Relaxed surfaces of RuRh (C2/m)

Miller indices refer to the conventional cell with roughly a = 9.8 Å, b = 2.7 Å, c = 12.8 Å, beta = 104.1°. A slab's termination, or an adsorbate's site, needn't be the most stable one. Unless it was free, the lattice is the bulk crystal's, which may come from another functional.

A (001) slab (6 Rh and 6 Ru atoms), relaxed in RPBE with the first 4 atoms held:
12
Lattice="2.7388 0 0 -1.3694 4.9624 0 0 0 25.1398" pbc="T T F"
Ru 1.369 2.511 11.402
Ru 0 4.784 11.739
Ru 0 1.335 13.452
Ru 1.369 3.627 13.797
Rh 1.369 4.752 7.278
Rh 1.37 2.063 7.553
Rh 0 3.618 9.309
Rh 0 0.967 9.685
Ru 1.369 0.184 15.516
Ru 0 2.455 15.847
Rh 1.37 4.019 17.57
Rh 1.37 1.344 17.854

A (001) slab with N added as an adsorbate (1 N, 12 Rh and 12 Ru atoms), relaxed in RPBE with the first 16 atoms held:
25
Lattice="1.3694 4.9624 0 -5.4777 0 0 0 0 25.1398" pbc="T T F"
Rh -4.108 1.344 6.036
Rh -1.369 1.344 6.036
Rh -4.108 4.019 6.319
Rh -1.369 4.019 6.319
Ru -2.739 2.455 8.043
Ru 0 2.455 8.043
Ru -4.109 0.184 8.374
Ru -1.37 0.184 8.374
Ru -4.108 3.627 10.092
Ru -1.369 3.627 10.092
Ru -2.739 1.335 10.438
Ru 0 1.335 10.438
Ru -2.739 4.784 12.151
Ru 0 4.784 12.151
Ru -4.108 2.511 12.488
Ru -1.369 2.511 12.488
Rh -2.744 0.961 14.204
Rh 0.006 0.967 14.202
Rh -2.733 3.612 14.564
Rh -0.006 3.615 14.559
Rh -4.104 2.106 16.307
Rh -1.376 2.072 16.413
Rh -4.105 4.734 16.727
Rh -1.388 4.708 16.74
N -1.385 0.639 17.712

A (001) slab with N added as an adsorbate (1 N, 12 Rh and 12 Ru atoms), relaxed in RPBE with the first 16 atoms held:
25
Lattice="1.3694 4.9624 0 -5.4777 0 0 0 0 25.1398" pbc="T T F"
Rh -4.108 1.344 6.036
Rh -1.369 1.344 6.036
Rh -4.108 4.019 6.319
Rh -1.369 4.019 6.319
Ru -2.739 2.455 8.043
Ru 0 2.455 8.043
Ru -4.109 0.184 8.374
Ru -1.37 0.184 8.374
Ru -4.108 3.627 10.092
Ru -1.369 3.627 10.092
Ru -2.739 1.335 10.438
Ru 0 1.335 10.438
Ru -2.739 4.784 12.151
Ru 0 4.784 12.151
Ru -4.108 2.511 12.488
Ru -1.369 2.511 12.488
Rh -2.731 0.947 14.206
Rh -0.007 0.981 14.231
Rh -2.745 3.618 14.525
Rh -0.003 3.611 14.559
Rh -1.376 2.044 16.422
Rh -4.09 2.116 16.405
Rh -1.394 4.681 16.641
Rh -4.109 4.76 16.662
N -2.731 3.34 17.294

A (001) slab with O added as an adsorbate (1 O, 12 Rh and 12 Ru atoms), relaxed in RPBE with the first 16 atoms held:
25
Lattice="1.3694 4.9624 0 -5.4777 0 0 0 0 25.1398" pbc="T T F"
Rh -4.108 1.344 6.036
Rh -1.369 1.344 6.036
Rh -4.108 4.019 6.319
Rh -1.369 4.019 6.319
Ru -2.739 2.455 8.043
Ru 0 2.455 8.043
Ru -4.109 0.184 8.374
Ru -1.37 0.184 8.374
Ru -4.108 3.627 10.092
Ru -1.369 3.627 10.092
Ru -2.739 1.335 10.438
Ru 0 1.335 10.438
Ru -2.739 4.784 12.151
Ru 0 4.784 12.151
Ru -4.108 2.511 12.488
Ru -1.369 2.511 12.488
Rh -2.744 0.979 14.204
Rh 0.008 0.971 14.191
Rh -2.729 3.632 14.59
Rh -0.01 3.617 14.564
Rh -4.102 2.13 16.303
Rh -1.374 2.09 16.381
Rh -1.393 4.747 16.685
Rh -4.086 4.774 16.674
O -1.374 0.67 17.822

A (001) slab with O added as an adsorbate (1 O, 12 Rh and 12 Ru atoms), relaxed in RPBE with the first 16 atoms held:
25
Lattice="1.3694 4.9624 0 -5.4777 0 0 0 0 25.1398" pbc="T T F"
Rh -4.109 4.752 6.028
Rh -1.37 4.752 6.028
Rh -4.108 2.063 6.303
Rh -1.369 2.063 6.303
Rh -2.739 3.618 8.059
Rh 0 3.618 8.059
Rh -2.739 0.967 8.435
Rh 0 0.967 8.435
Ru -4.108 2.511 10.152
Ru -1.369 2.511 10.152
Ru -2.739 4.784 10.489
Ru 0 4.784 10.489
Ru -2.739 1.335 12.202
Ru 0 1.335 12.202
Ru -4.108 3.627 12.547
Ru -1.369 3.627 12.547
Ru -1.378 0.175 14.246
Ru -4.099 0.182 14.258
Ru -2.75 2.468 14.595
Ru 0.014 2.461 14.585
Rh -1.37 3.944 16.287
Rh -4.104 3.994 16.337
Rh -1.372 1.304 16.649
Rh -4.105 1.326 16.653
O 0 0.426 17.844
